Computed properties of Pt3CuSi6 (R-3m)

This crystal was derived from Pt3AuSi6 (R-3m; itself a constructed crystal) by replacing Au by Cu.

VASP relaxed the cell in r2SCAN, with PBE PAW potentials (Si, Cu, Pt), a 500 eV cutoff, Gaussian smearing of 0.1 eV. A copy was also relaxed with PBEsol (VASP), the machine-learned potential MACE-MPA-0 and BEEF-vdW (VASP).

Computing times, on virtual CPUs of a shared Intel Xeon server
Method | k-points | One run
r2SCAN (VASP) | 9×9×9 | 3.5 min on 12 CPUs
PBEsol (VASP) | 9×9×9 | 4 min on 2 CPUs
BEEF-vdW (VASP) | 9×9×9 | 3.1 min on 8 CPUs
MACE-MPA-0 | n/a | under 1 s on 1 CPU
One run is the wall time to compute the 10-atom cell from scratch, at fixed geometry with those k-points, plus any analysis of its bands, orbitals and charges, which differs between methods.

BEEF-vdW is a GGA with nonlocal correlation for dispersion forces, fitted with surface chemistry in mind. The density of states is a broadened average over interpolated bands, and can be 20% or more from the value at the Fermi level itself.

The crystal is trigonal (R-3m). Its primitive cell in extended XYZ format, in Å:
10
Lattice="-3.9402 0 0 1.9701 -3.4123 0 1.9701 1.1374 11.7169" pbc="T T T"
Si 0 0 2.531
Si 0 -2.275 9.186
Si 0 0 7.162
Si 0 -2.275 4.555
Si -1.97 -1.137 0.939
Si 1.97 -1.137 10.778
Pt 0 0 0
Pt -1.97 -1.137 3.362
Pt 1.97 -1.137 8.355
Cu 1.97 -1.137 5.858

Method | Formation energy (eV/atom) | Volume per atom (Å³) | Bulk modulus (GPa) | Density of states at E_F (states/eV per atom)
r2SCAN | −0.366 | 15.75 | n/a | 0.20
PBEsol | −0.434 | 15.61 | n/a | 0.22
MACE-MPA-0 | −0.350 | 15.89 | 129 | n/a
BEEF-vdW | −0.262 | 16.20 | n/a | 0.23

It has no band gap in r2SCAN.

At 0 K, MACE-MPA-0 finds no imaginary vibration in a supercell of 40 atoms.